Relaxed structures from a DFT study of these cases:
- tris(acetylacetonato)ruthenium adsorbed on a full inhibitor layer of bis(dimethylamino)dimethylsilane (bound by SiMe2(NMe2)2 + H* → SiC4H12N* + C2H7N; 2.1 per nm²) on amorphous SiO2 with 4.1 OH per nm²
- the reaction O-H* + Ru(acac)3 → O-Ru(acac)2* + Hacac (Ru(acac)3 = tris(acetylacetonato)ruthenium) at a full inhibitor layer of bis(dimethylamino)dimethylsilane (bound by SiMe2(NMe2)2 + H* → SiC4H12N* + C2H7N; 2.1 per nm²) on amorphous SiO2 with 4.1 OH per nm²
- the reaction O-[C4H12NSi]* + Ru(acac)3 → O-Ru(acac)2* + [C4H12NSi]acac (Ru(acac)3 = tris(acetylacetonato)ruthenium) at a full inhibitor layer of bis(dimethylamino)dimethylsilane (bound by SiMe2(NMe2)2 + H* → SiC4H12N* + C2H7N; 2.1 per nm²) on amorphous SiO2 with 4.1 OH per nm²
- tris(acetylacetonato)ruthenium adsorbed on a full inhibitor layer of bis(dimethylamino)dimethylsilane (bound by SiMe2(NMe2)2 + H* → SiC4H12N* + C2H7N; 2.1 per nm²), less one molecule per cell, on amorphous SiO2 with 4.1 OH per nm²
- the reaction O-H* + Ru(acac)3 → O-Ru(acac)2* + Hacac (Ru(acac)3 = tris(acetylacetonato)ruthenium) at a full inhibitor layer of bis(dimethylamino)dimethylsilane (bound by SiMe2(NMe2)2 + H* → SiC4H12N* + C2H7N; 2.1 per nm²), less one molecule per cell, on amorphous SiO2 with 4.1 OH per nm²
- the reaction O-[C4H12NSi]* + Ru(acac)3 → O-Ru(acac)2* + [C4H12NSi]acac (Ru(acac)3 = tris(acetylacetonato)ruthenium) at a full inhibitor layer of bis(dimethylamino)dimethylsilane (bound by SiMe2(NMe2)2 + H* → SiC4H12N* + C2H7N; 2.1 per nm²), less one molecule per cell, on amorphous SiO2 with 4.1 OH per nm²

They can include metastable forms and reference structures, such as a clean host or a free molecule. Learned potentials proposed many of the starting structures, and made any amorphous part.

A slab (C27H66N3O66RuSi32, net moment 1 μB), relaxed in r2SCAN+rVV10 with the first 34 atoms held:
195
Lattice="12.0481 0 0 -0.1842 12.0409 0 0 0 32.5" pbc="T T F"
H 6.495 8.504 6
H 1.397 2.37 6.221
H 5.891 4.253 6.189
H 11.44 11.547 6.236
O 0.269 11.591 6.618
O 0.771 2.226 6.933
O 8.161 3.645 7.092
H 10.633 4.226 7.212
Si 6.606 3.958 7.436
Si 6.571 8.685 7.449
Si 0.771 0.764 7.654
O 7.192 10.182 7.744
H 2.94 4.14 7.884
Si 9.444 3.98 8.027
O 5.941 2.668 8.148
O 7.549 7.546 8.092
O 5.076 8.57 8.086
O 2.237 0.405 8.21
O 6.488 5.182 8.481
O 9.145 0.083 8.704
O 11.695 0.874 8.784
O 9.067 5.368 8.81
O 3.884 10.753 8.875
O 9.703 2.679 8.951
Si 7.654 6.183 8.968
Si 7.948 10.878 9.001
Si 3.326 0.06 9.347
Si 10.2 1.178 9.301
Si 4.285 9.267 9.312
O 8.806 9.659 9.647
O 2.968 8.441 9.835
O 6.863 11.426 10.101
O 5.329 9.28 10.562
O 2.308 11.819 10.685
Si 3.011 4.295 9.335
O 3.01 5.892 9.472
O 4.472 1.163 9.661
Si 5.367 2.513 9.669
O 4.382 3.743 9.991
O 1.8 3.605 10.168
O 7.299 6.468 10.511
Si 2.848 7.025 10.58
O 6.537 2.616 10.803
O 10.354 1.099 10.903
Si 9.188 9.472 11.213
O 1.413 6.801 11.3
O 10.669 10.024 11.449
O 11.736 3.258 11.587
O 4.136 7.039 11.58
Si 1.301 3.319 11.687
O 9.013 7.962 11.733
Si 7.097 11.488 11.705
O 9.048 3.158 11.81
Si 4.983 8.397 11.918
O 7.984 0.844 12.021
Si 10.46 2.34 11.953
Si 7.614 2.413 12.004
Si 7.68 7.061 11.956
Si 2.007 0.302 12.131
O 8.142 10.329 12.11
O 1.99 1.936 12.227
O 0.309 11.856 12.322
O 6.414 7.937 12.525
O 1.685 4.585 12.66
Si 11.438 10.611 12.74
O 5.848 11.358 12.729
Si 1.147 6.128 12.758
O 4.003 9.255 12.874
O 8.015 5.893 12.995
H 5.023 5.563 13.232
O 0.327 9.381 13.209
O 11.674 6.16 13.321
O 2.737 11.615 13.259
O 10.744 1.781 13.435
O 7.074 2.7 13.504
O 1.911 7.173 13.764
O 10.365 11.191 13.823
H 5.215 3.949 13.903
Si 3.355 10.279 13.952
C 4.844 4.95 14.115
H 3.76 4.897 14.241
Si 1.124 8.51 14.318
H 7.837 10.146 14.251
Si 5.927 11.299 14.383
Si 10.286 0.639 14.478
Si 8.478 5.771 14.551
O 8.725 0.921 14.785
O 9.149 4.334 14.831
O 9.652 6.872 14.835
Si 7.381 1.826 14.868
Si 11.239 6.564 14.863
O 2.269 9.499 14.877
O 7.109 10.309 14.862
O 4.532 10.721 14.949
O 6.183 0.746 14.992
O -0.017 7.941 15.314
H 8.702 3.805 15.521
O 7.197 6.071 15.484
Si 5.596 5.705 15.625
H 5.159 8.114 15.606
O 11.119 0.718 15.849
H 3.66 7.203 15.774
O 11.715 5.419 15.869
H 4.055 3.274 16.044
C 4.7 7.254 16.101
H 1.617 0.851 16.156
O 7.45 2.779 16.158
H 10.362 9.527 16.156
H 6.686 3.45 16.408
H 8.972 10.545 16.54
H 2.616 11.643 16.583
C 1.913 0.142 16.93
N 5.586 4.464 16.884
C 9.961 10.23 16.886
H 1.423 3.255 16.972
C 4.39 3.626 17.02
Si 11.045 11.714 17.136
H 11.816 2.732 17.222
H 2.219 6.253 17.229
H 4.711 7.445 17.176
N 0.652 11.245 17.192
H 7.196 8.642 17.254
H 9.203 6.65 17.425
H 5.8 9.736 17.397
H 3.568 4.165 17.506
Si 0.01 5.167 17.473
H 4.625 2.749 17.631
C 0.542 3.402 17.599
H 1.886 9.62 17.681
H 2.205 0.713 17.826
H 9.805 9.697 17.828
C 1.391 6.327 17.937
H 1.065 7.368 17.944
H 10.684 7.511 17.857
C 6.649 9.308 17.924
H 6.9 5.596 18.102
C 1.051 10.194 18.104
H 9.036 4.152 18.156
C 6.054 4.915 18.203
C 9.982 6.744 18.196
H 7.337 10.112 18.198
H 0.224 9.501 18.277
N 10.678 5.488 18.439
H 9.649 1.035 18.473
H 0.804 3.108 18.618
C 10.616 0.557 18.663
H 6.384 4.058 18.794
H 5.263 5.428 18.763
C 9.778 4.452 18.914
H 1.775 6.087 18.932
H 11.305 1.32 19.024
H 9.489 7.102 19.102
H 4.255 9.291 19.058
H 1.377 10.585 19.083
H 10.337 3.562 19.206
C 6.247 8.593 19.174
H 10.286 11.868 19.465
O 7.176 7.883 19.711
C 4.949 8.724 19.665
H 9.231 4.819 19.789
H 2.4 8.54 20.25
H 11.433 6.94 20.515
H 7.839 2.957 20.643
C 4.437 8.13 20.83
H 6.12 2.867 21.001
C 2.972 8.249 21.129
H -0.064 8.536 21.105
O 6.962 5.371 21.177
C 11.355 7.675 21.321
H 7.482 11.815 21.322
C 7.102 3.047 21.444
O 9.099 7.089 21.538
H 2.597 7.3 21.515
C 9.92 8.066 21.51
Ru 7.119 7.341 21.627
H 10.397 10.127 21.602
O 5.116 7.478 21.685
C 9.581 9.419 21.653
H 2.823 8.998 21.912
C 8.313 9.951 21.917
C 7.142 4.435 22.017
O 7.224 9.291 22.03
H 9.103 11.963 22.034
C 8.154 11.433 22.094
H 7.294 2.288 22.198
H 11.722 7.195 22.232
H 7.683 11.634 23.058
C 7.336 4.597 23.398
O 7.162 6.966 23.593
H 7.463 3.695 23.98
C 7.307 5.801 24.1
C 7.431 5.796 25.595
H 8.249 6.456 25.89
H 7.604 4.799 25.993
H 6.518 6.206 26.032

A slab (C27H66N3O66RuSi32, net moment 1 μB), relaxed in r2SCAN+rVV10 with the first 34 atoms held:
195
Lattice="12.0481 0 0 -0.1842 12.0409 0 0 0 32.5" pbc="T T F"
H 6.495 8.504 6
H 1.397 2.37 6.221
H 5.891 4.253 6.189
H 11.44 11.547 6.236
O 0.269 11.591 6.618
O 0.771 2.226 6.933
O 8.161 3.645 7.092
H 10.633 4.226 7.212
Si 6.606 3.958 7.436
Si 6.571 8.685 7.449
Si 0.771 0.764 7.654
O 7.192 10.182 7.744
H 2.94 4.14 7.884
Si 9.444 3.98 8.027
O 5.941 2.668 8.148
O 7.549 7.546 8.092
O 5.076 8.57 8.086
O 2.237 0.405 8.21
O 6.488 5.182 8.481
O 9.145 0.083 8.704
O 11.695 0.874 8.784
O 9.067 5.368 8.81
O 3.884 10.753 8.875
O 9.703 2.679 8.951
Si 7.654 6.183 8.968
Si 7.948 10.878 9.001
Si 3.326 0.06 9.347
Si 10.2 1.178 9.301
Si 4.285 9.267 9.312
O 8.806 9.659 9.647
O 2.968 8.441 9.835
O 6.863 11.426 10.101
O 5.329 9.28 10.562
O 2.308 11.819 10.685
Si 3.006 4.292 9.334
O 3.01 5.889 9.463
O 4.473 1.162 9.661
Si 5.364 2.515 9.666
O 4.376 3.741 9.991
O 1.795 3.602 10.168
O 7.307 6.463 10.517
Si 2.855 7.021 10.573
O 6.538 2.63 10.792
O 10.345 1.097 10.905
Si 9.193 9.471 11.213
O 1.42 6.797 11.292
O 10.681 10.003 11.453
O 11.732 3.253 11.595
O 4.145 7.029 11.572
Si 1.298 3.312 11.688
O 9.009 7.963 11.738
Si 7.099 11.488 11.704
O 9.044 3.157 11.821
Si 4.981 8.395 11.912
O 7.957 0.856 12.03
Si 10.455 2.335 11.96
Si 7.599 2.428 12.005
Si 7.674 7.068 11.962
Si 2.002 0.293 12.133
O 8.16 10.346 12.107
O 1.981 1.926 12.228
O 0.308 11.837 12.332
O 6.411 7.95 12.524
O 1.691 4.579 12.659
Si 1.159 6.123 12.748
O 5.85 11.329 12.723
Si 11.436 10.593 12.752
O 3.992 9.245 12.862
O 7.987 5.918 13.031
O 0.317 9.368 13.247
O 11.68 6.169 13.297
O 2.734 11.603 13.258
O 10.746 1.765 13.439
O 7.036 2.735 13.496
H 4.759 6.026 13.749
O 1.92 7.16 13.76
O 10.348 11.176 13.822
Si 3.356 10.267 13.946
H 5.05 4.34 14.162
Si 1.134 8.49 14.335
H 7.883 10.205 14.343
Si 5.925 11.295 14.376
Si 10.26 0.624 14.471
C 4.708 5.3 14.56
Si 8.506 5.761 14.562
O 8.697 0.923 14.747
Si 7.356 1.84 14.844
O 9.161 4.302 14.763
H 3.655 5.202 14.833
Si 11.265 6.538 14.851
O 9.684 6.852 14.854
O 2.292 9.47 14.88
O 7.102 10.321 14.894
O 4.536 10.707 14.94
O 6.158 0.758 14.951
O 0.014 7.895 15.341
H 8.744 3.779 15.474
O 7.307 6.061 15.59
O 11.717 5.345 15.808
O 11.065 0.685 15.862
Si 5.738 5.836 15.997
H 1.687 0.642 16.139
H 5.199 8.228 16.061
O 7.461 2.759 16.152
H 1.788 3.326 16.163
H 10.046 9.569 16.223
H 4.168 3.358 16.372
H 6.741 3.449 16.488
H 2.594 11.365 16.594
H 0.31 2.528 16.663
C 5.187 7.418 16.796
H 8.798 10.681 16.796
C 1.711 11.932 16.903
C 1.061 3.254 16.977
H 2.302 6.25 16.979
C 9.795 10.284 17.009
N 0.583 11.025 17.05
N 5.783 4.482 17.133
Si 11.032 11.664 17.133
H 4.749 0.516 17.218
H 4.181 7.361 17.217
C 4.525 3.747 17.326
Si 0.3 4.91 17.27
H 10.232 3.159 17.461
H 1.77 9.371 17.538
H 9.174 4.57 17.577
H 5.88 7.699 17.594
H 5.311 11.005 17.664
H 2.15 0.411 17.841
H 3.741 4.376 17.765
C 1.548 6.188 17.769
C 5.393 0.013 17.938
H 6.376 0.49 17.869
H 1.576 2.867 17.86
H 1.111 7.18 17.873
C 0.912 9.925 17.938
H 4.687 2.91 18.007
H 0.072 9.232 18.015
H 9.724 9.736 17.952
C 9.943 3.99 18.105
H 7.299 5.39 18.283
C 6.412 4.772 18.429
N 11.093 4.811 18.447
C 10.919 0.595 18.693
H 2.048 5.92 18.701
H 9.893 0.966 18.755
H 11.594 1.449 18.774
H 9.991 6.608 18.764
H 6.707 3.838 18.916
H 9.479 3.571 19.007
H 1.184 10.264 18.952
H 5.725 5.289 19.106
C 4.872 0.197 19.328
C 10.714 5.944 19.267
H 11.588 6.537 19.538
O 4.381 1.342 19.582
H 10.913 11.995 19.562
H 4.024 6.431 19.924
H 5.156 10.237 19.867
H 10.242 5.597 20.196
C 4.766 11.173 20.244
H 11.515 3.357 20.378
O 4.229 3.944 20.899
C 3.627 6.212 20.918
C 3.242 4.763 21.017
H 2.785 6.874 21.11
O 2.075 2.038 21.24
C 1.914 4.413 21.206
H 1.192 5.219 21.249
C 11.946 2.947 21.297
C 1.389 3.103 21.257
H 11.675 1.9 21.4
Ru 4.084 2.025 21.455
O 6.074 2.017 21.583
H 4.425 6.416 21.635
C 4.313 11.19 21.559
H 8.49 3.126 21.726
H 4.825 9.113 21.854
H 8.522 1.423 22.145
H 11.537 3.519 22.133
O 4.025 0.168 22.179
C 4.331 9.931 22.374
C 8.192 2.404 22.491
C 6.696 2.417 22.624
H 3.305 9.638 22.609
O 3.776 2.682 23.312
H 4.833 10.123 23.324
H 8.693 2.649 23.425
C 6.106 2.856 23.816
C 4.739 2.957 24.105
H 6.784 3.145 24.607
H 3.635 4.285 25.35
C 4.301 3.427 25.462
H 3.724 2.637 25.946
H 5.141 3.699 26.098

A slab (C27H66N3O66RuSi32, net moment 1 μB), relaxed in r2SCAN+rVV10 with the first 34 atoms held:
195
Lattice="12.0481 0 0 -0.1842 12.0409 0 0 0 32.5" pbc="T T F"
H 6.495 8.504 6
H 1.397 2.37 6.221
H 5.891 4.253 6.189
H 11.44 11.547 6.236
O 0.269 11.591 6.618
O 0.771 2.226 6.933
O 8.161 3.645 7.092
H 10.633 4.226 7.212
Si 6.606 3.958 7.436
Si 6.571 8.685 7.449
Si 0.771 0.764 7.654
O 7.192 10.182 7.744
H 2.94 4.14 7.884
Si 9.444 3.98 8.027
O 5.941 2.668 8.148
O 7.549 7.546 8.092
O 5.076 8.57 8.086
O 2.237 0.405 8.21
O 6.488 5.182 8.481
O 9.145 0.083 8.704
O 11.695 0.874 8.784
O 9.067 5.368 8.81
O 3.884 10.753 8.875
O 9.703 2.679 8.951
Si 7.654 6.183 8.968
Si 7.948 10.878 9.001
Si 3.326 0.06 9.347
Si 10.2 1.178 9.301
Si 4.285 9.267 9.312
O 8.806 9.659 9.647
O 2.968 8.441 9.835
O 6.863 11.426 10.101
O 5.329 9.28 10.562
O 2.308 11.819 10.685
Si 3.005 4.292 9.335
O 3.009 5.889 9.464
O 4.473 1.162 9.661
Si 5.364 2.515 9.666
O 4.375 3.741 9.991
O 1.794 3.601 10.167
O 7.307 6.462 10.517
Si 2.855 7.021 10.574
O 6.536 2.63 10.794
O 10.344 1.096 10.904
Si 9.192 9.471 11.213
O 1.419 6.798 11.292
O 10.681 10.001 11.451
O 11.73 3.252 11.593
O 4.144 7.029 11.573
Si 1.297 3.312 11.687
O 9.006 7.964 11.739
Si 7.098 11.488 11.704
O 9.044 3.157 11.822
Si 4.981 8.395 11.912
O 7.956 0.857 12.03
Si 10.454 2.333 11.96
Si 7.598 2.429 12.007
Si 7.672 7.067 11.963
Si 2.002 0.292 12.133
O 8.162 10.348 12.106
O 1.98 1.926 12.229
O 0.307 11.836 12.329
O 6.411 7.951 12.523
O 1.688 4.578 12.659
Si 1.156 6.123 12.748
Si 11.436 10.591 12.749
O 5.849 11.328 12.722
O 3.99 9.247 12.859
O 7.984 5.918 13.032
O 0.32 9.366 13.241
O 11.677 6.173 13.295
O 2.731 11.605 13.262
O 10.746 1.763 13.439
O 7.039 2.735 13.498
H 4.75 6.038 13.771
O 1.919 7.158 13.761
O 10.349 11.172 13.821
Si 3.355 10.267 13.946
H 5.039 4.35 14.175
Si 1.134 8.49 14.333
H 7.886 10.206 14.341
Si 5.926 11.294 14.374
Si 10.261 0.621 14.47
C 4.7 5.308 14.579
Si 8.502 5.767 14.564
O 8.698 0.919 14.746
Si 7.357 1.838 14.847
O 9.161 4.311 14.768
Si 11.26 6.543 14.849
O 9.679 6.861 14.849
O 6.16 0.756 14.949
H 3.648 5.211 14.854
O 2.293 9.468 14.879
O 7.103 10.317 14.89
O 4.537 10.705 14.94
O 0.012 7.898 15.338
H 8.743 3.781 15.473
O 7.304 6.07 15.591
O 11.705 5.351 15.808
O 11.068 0.682 15.86
Si 5.739 5.837 16.013
H 1.71 0.619 16.13
H 1.793 3.335 16.07
H 5.17 8.223 16.083
O 7.464 2.756 16.154
H 10.046 9.563 16.231
H 4.174 3.365 16.392
H 6.748 3.452 16.492
H 0.335 2.512 16.59
H 2.605 11.339 16.599
C 5.188 7.415 16.82
H 8.801 10.683 16.794
C 1.086 3.241 16.899
C 1.72 11.908 16.895
H 2.313 6.233 16.978
C 9.796 10.284 17.011
N 0.587 11.003 17.023
N 5.801 4.479 17.141
Si 11.043 11.657 17.126
H 4.746 0.508 17.231
Si 0.314 4.88 17.245
C 4.551 3.732 17.346
H 4.193 7.347 17.265
H 10.251 3.114 17.411
H 1.777 9.35 17.506
H 9.205 4.531 17.555
H 5.896 7.71 17.6
H 5.284 10.979 17.656
H 2.148 0.385 17.837
H 6.383 0.446 17.85
H 1.624 2.843 17.763
H 3.775 4.345 17.82
C 1.558 6.153 17.765
H 1.117 7.142 17.887
H 0.072 9.189 17.947
C 0.908 9.889 17.899
C 5.207 12.029 17.936
H 4.736 2.881 18.002
H 9.722 9.743 17.958
C 9.967 3.934 18.073
H 7.337 5.376 18.274
N 11.122 4.739 18.436
C 6.449 4.763 18.43
C 10.963 0.588 18.691
H 2.058 5.872 18.693
H 9.936 0.952 18.781
H 11.633 1.448 18.751
H 10.026 6.533 18.786
H 6.745 3.826 18.91
H 1.158 10.21 18.924
H 9.497 3.499 18.964
H 5.774 5.281 19.117
C 4.904 0.178 19.337
C 10.743 5.856 19.279
O 4.429 1.328 19.6
H 11.618 6.439 19.568
H 10.985 11.992 19.557
H 4.025 6.421 19.9
H 5.187 10.216 19.869
H 10.265 5.49 20.197
C 4.814 11.156 20.253
H 11.583 3.285 20.402
O 4.288 3.936 20.902
C 3.664 6.198 20.908
C 3.294 4.746 21.019
H 2.825 6.855 21.129
C 1.97 4.385 21.214
O 2.158 2.012 21.297
C -0.029 2.897 21.328
C 1.46 3.07 21.288
H 1.24 5.184 21.25
H 11.76 1.848 21.447
Ru 4.17 2.019 21.475
O 6.163 2.029 21.556
H 4.486 6.407 21.595
C 4.412 11.183 21.585
H 8.589 3.111 21.67
H 4.928 9.105 21.873
H 8.617 1.406 22.08
O 4.149 0.166 22.216
H 11.6 3.478 22.153
C 8.298 2.387 22.437
C 4.467 9.931 22.409
C 6.805 2.409 22.593
H 3.454 9.646 22.705
O 3.896 2.685 23.335
H 5.021 10.129 23.329
H 8.817 2.624 23.363
C 6.236 2.832 23.802
C 4.875 2.944 24.114
H 6.929 3.108 24.585
H 3.786 4.258 25.388
C 4.464 3.408 25.481
H 3.906 2.61 25.978
H 5.314 3.686 26.099

A slab (C12H45N3O60Si32), relaxed in r2SCAN+rVV10 with the first 34 atoms held:
152
Lattice="12.0481 0 0 -0.1842 12.0409 0 0 0 27.5" pbc="T T F"
H 6.495 8.504 6
H 1.397 2.37 6.221
H 5.891 4.253 6.189
H 11.44 11.547 6.235
O 0.269 11.591 6.618
O 0.771 2.226 6.933
O 8.161 3.645 7.092
H 10.633 4.226 7.212
Si 6.606 3.958 7.436
Si 6.571 8.685 7.449
Si 0.771 0.764 7.654
O 7.192 10.182 7.743
H 2.94 4.14 7.884
Si 9.444 3.98 8.027
O 5.941 2.668 8.148
O 7.549 7.546 8.092
O 5.076 8.57 8.086
O 2.237 0.405 8.21
O 6.488 5.182 8.481
O 9.145 0.083 8.704
O 11.695 0.874 8.784
O 9.067 5.368 8.81
O 3.884 10.753 8.875
O 9.703 2.679 8.951
Si 7.654 6.183 8.968
Si 7.948 10.878 9
Si 3.326 0.06 9.347
Si 10.2 1.178 9.301
Si 4.285 9.267 9.312
O 8.806 9.659 9.647
O 2.968 8.441 9.835
O 6.863 11.426 10.101
O 5.329 9.28 10.562
O 2.308 11.819 10.685
Si 3.006 4.294 9.334
O 3.011 5.891 9.466
O 4.473 1.162 9.661
Si 5.364 2.515 9.666
O 4.376 3.741 9.991
O 1.794 3.607 10.168
O 7.309 6.463 10.517
Si 2.853 7.023 10.575
O 6.535 2.628 10.796
O 10.348 1.097 10.904
Si 9.191 9.474 11.213
O 1.417 6.802 11.292
O 10.677 10.015 11.444
O 11.73 3.253 11.591
O 4.142 7.033 11.575
Si 1.295 3.317 11.687
O 9.014 7.965 11.738
Si 7.097 11.488 11.706
O 9.044 3.157 11.815
Si 4.984 8.395 11.915
O 7.969 0.853 12.018
Si 10.455 2.335 11.957
Si 7.604 2.422 12.002
Si 7.682 7.064 11.962
Si 2.005 0.3 12.131
O 8.153 10.34 12.109
O 1.986 1.934 12.227
O 0.307 11.852 12.322
O 6.413 7.939 12.525
O 1.676 4.585 12.659
Si 1.145 6.13 12.747
Si 11.442 10.602 12.737
O 5.853 11.348 12.734
O 4.001 9.251 12.867
O 8.012 5.909 13.02
O 0.335 9.376 13.21
O 11.662 6.189 13.288
O 2.734 11.609 13.256
O 10.744 1.765 13.436
O 7.047 2.715 13.497
H 4.908 5.751 13.45
O 1.91 7.163 13.762
O 10.362 11.174 13.819
Si 3.356 10.274 13.948
H 5.127 4.097 14.008
C 4.777 5.087 14.305
Si 1.129 8.503 14.318
H 7.869 10.192 14.324
Si 5.923 11.298 14.389
Si 10.268 0.621 14.467
H 3.702 5.032 14.496
Si 8.512 5.73 14.555
O 8.702 0.906 14.743
O 9.206 4.285 14.741
Si 7.369 1.825 14.847
Si 11.261 6.556 14.847
O 9.671 6.834 14.885
O 2.281 9.483 14.874
O 7.099 10.312 14.89
O 4.529 10.717 14.946
O 6.165 0.755 14.983
O -0.013 7.935 15.315
H 8.816 3.761 15.464
O 7.272 5.965 15.552
O 11.786 5.384 15.795
Si 5.661 5.735 15.79
H 5.419 8.161 15.762
O 11.065 0.694 15.859
H 1.62 0.759 16.086
O 7.491 2.761 16.147
H 4.131 3.262 16.124
H 10.193 9.542 16.169
H 3.908 7.423 16.293
H 6.763 3.428 16.431
C 4.995 7.363 16.377
H 1.618 3.261 16.549
H 2.601 11.539 16.518
H 8.873 10.567 16.746
C 1.896 0.037 16.855
H 0.031 2.614 16.89
N 5.632 4.453 17.007
C 9.89 10.227 16.961
C 4.477 3.559 17.113
N 0.625 11.14 17.08
Si 11.038 11.677 17.131
H 2.398 6.032 17.241
C 0.792 3.299 17.264
Si 0.174 5.036 17.353
H 5.269 7.579 17.412
H 1.887 9.531 17.528
H 8.983 4.696 17.604
H 4.765 2.651 17.652
H 3.645 4.023 17.655
H 1.241 7.257 17.73
H 2.177 0.594 17.763
H 10.077 3.326 17.828
C 1.52 6.212 17.866
H 9.841 9.66 17.894
C 1.022 10.052 17.953
H 0.209 9.33 18.052
H 1.159 2.931 18.223
H 6.94 5.544 18.247
H 9.74 6.969 18.225
C 9.759 4.275 18.259
C 6.121 4.83 18.335
N 10.881 5.182 18.416
H 9.729 0.912 18.636
C 10.765 0.566 18.681
H 11.401 1.432 18.865
H 6.495 3.947 18.863
H 5.326 5.283 18.942
H 1.815 6.064 18.908
C 10.452 6.478 18.909
H 11.306 7.143 19.045
H 1.304 10.394 18.962
H 9.293 4.064 19.229
H 10.666 11.943 19.546
H 9.955 6.37 19.88

A slab (C12H45N3O60Si32), relaxed in r2SCAN+rVV10 with the first 34 atoms held:
152
Lattice="12.0481 0 0 -0.1842 12.0409 0 0 0 27.5" pbc="T T F"
H 6.495 8.504 6
H 1.397 2.37 6.221
H 5.891 4.253 6.189
H 11.44 11.547 6.235
O 0.269 11.591 6.618
O 0.771 2.226 6.933
O 8.161 3.645 7.092
H 10.633 4.226 7.212
Si 6.606 3.958 7.436
Si 6.571 8.685 7.449
Si 0.771 0.764 7.654
O 7.192 10.182 7.743
H 2.94 4.14 7.884
Si 9.444 3.98 8.027
O 5.941 2.668 8.148
O 7.549 7.546 8.092
O 5.076 8.57 8.086
O 2.237 0.405 8.21
O 6.488 5.182 8.481
O 9.145 0.083 8.704
O 11.695 0.874 8.784
O 9.067 5.368 8.81
O 3.884 10.753 8.875
O 9.703 2.679 8.951
Si 7.654 6.183 8.968
Si 7.948 10.878 9
Si 3.326 0.06 9.347
Si 10.2 1.178 9.301
Si 4.285 9.267 9.312
O 8.806 9.659 9.647
O 2.968 8.441 9.835
O 6.863 11.426 10.101
O 5.329 9.28 10.562
O 2.308 11.819 10.685
Si 3.02 4.3 9.335
O 3.025 5.895 9.472
O 4.476 1.162 9.663
Si 5.369 2.513 9.666
O 4.389 3.743 9.993
O 1.81 3.612 10.17
O 7.317 6.459 10.523
Si 2.851 7.025 10.582
O 6.561 2.629 10.782
O 10.336 1.07 10.902
Si 9.191 9.476 11.215
O 1.41 6.801 11.287
O 10.676 10.017 11.454
O 11.741 3.23 11.557
O 4.133 7.039 11.591
Si 1.308 3.32 11.686
O 9.011 7.968 11.743
Si 7.091 11.487 11.705
Si 10.492 2.295 11.946
O 9.076 3.144 11.868
Si 4.971 8.406 11.92
O 7.97 0.852 12.027
Si 7.604 2.415 12.005
Si 7.668 7.084 11.966
Si 2.003 0.301 12.132
O 8.15 10.343 12.106
O 1.992 1.937 12.226
O 0.298 11.865 12.313
O 6.408 7.967 12.518
O 1.65 4.592 12.662
Si 1.125 6.141 12.749
Si 11.432 10.619 12.747
O 5.842 11.362 12.721
O 3.994 9.266 12.869
O 7.965 5.953 13.06
O 0.326 9.406 13.24
O 11.637 6.208 13.282
O 2.72 11.61 13.262
O 10.779 1.774 13.438
O 7.067 2.764 13.49
H 9.33 3.862 13.623
H 4.902 5.536 13.7
O 1.887 7.177 13.76
O 10.339 11.202 13.811
Si 3.357 10.284 13.961
Si 1.119 8.515 14.336
H 7.895 10.257 14.285
Si 5.931 11.331 14.381
Si 10.276 0.645 14.486
H 4.913 3.993 14.546
O 9.29 4.22 14.519
Si 8.537 5.66 14.552
C 4.706 5.058 14.663
O 8.724 0.987 14.76
Si 7.371 1.887 14.862
H 3.64 5.18 14.872
Si 11.269 6.54 14.864
O 2.288 9.482 14.886
O 7.13 10.364 14.861
O 4.539 10.747 14.94
O 6.192 0.787 14.958
O 9.667 6.761 14.971
H 5.814 8.147 15.117
O -0.032 7.937 15.321
O 7.361 5.613 15.639
O 11.854 5.36 15.76
O 11.102 0.691 15.857
Si 5.731 5.852 15.99
H 7.522 3.714 16.147
C 5.495 7.686 16.053
O 7.284 2.778 16.19
H 4.443 7.935 16.214
H 10.104 9.586 16.223
H 1.71 0.701 16.273
H 1.779 3.288 16.32
H 0.221 2.577 16.706
H 2.608 11.398 16.67
H 4.292 3.501 16.764
H 6.076 8.165 16.844
H 8.824 10.678 16.766
C 9.821 10.297 17.001
C 1.728 11.957 17.001
C 0.987 3.261 17.074
N 0.589 11.06 17.114
H 2.522 6.033 17.187
Si 11.036 11.694 17.155
Si 0.318 4.968 17.291
H 10.091 3.424 17.39
N 5.4 5.127 17.499
H 9.064 4.844 17.633
H 1.777 9.396 17.552
C 4.702 3.874 17.701
H 1.318 7.198 17.737
C 1.64 6.16 17.823
H 9.736 9.749 17.943
C 0.898 9.915 17.95
H 2.172 0.396 17.958
H 1.411 2.852 17.993
H 0.066 9.209 17.956
H 5.372 3.101 18.099
C 9.859 4.233 18.085
H 3.872 4.005 18.408
N 11.041 5.027 18.377
H 6.535 6.562 18.534
H 9.792 1.026 18.624
C 10.822 0.662 18.667
C 5.995 5.632 18.719
H 10.024 6.864 18.707
H 11.477 1.528 18.778
H 1.957 5.983 18.853
H 9.451 3.785 19
H 1.126 10.193 18.992
H 6.706 4.912 19.147
C 10.734 6.179 19.199
H 11.639 6.739 19.435
H 5.229 5.833 19.48
H 10.919 0.051 19.569
H 10.278 5.864 20.146
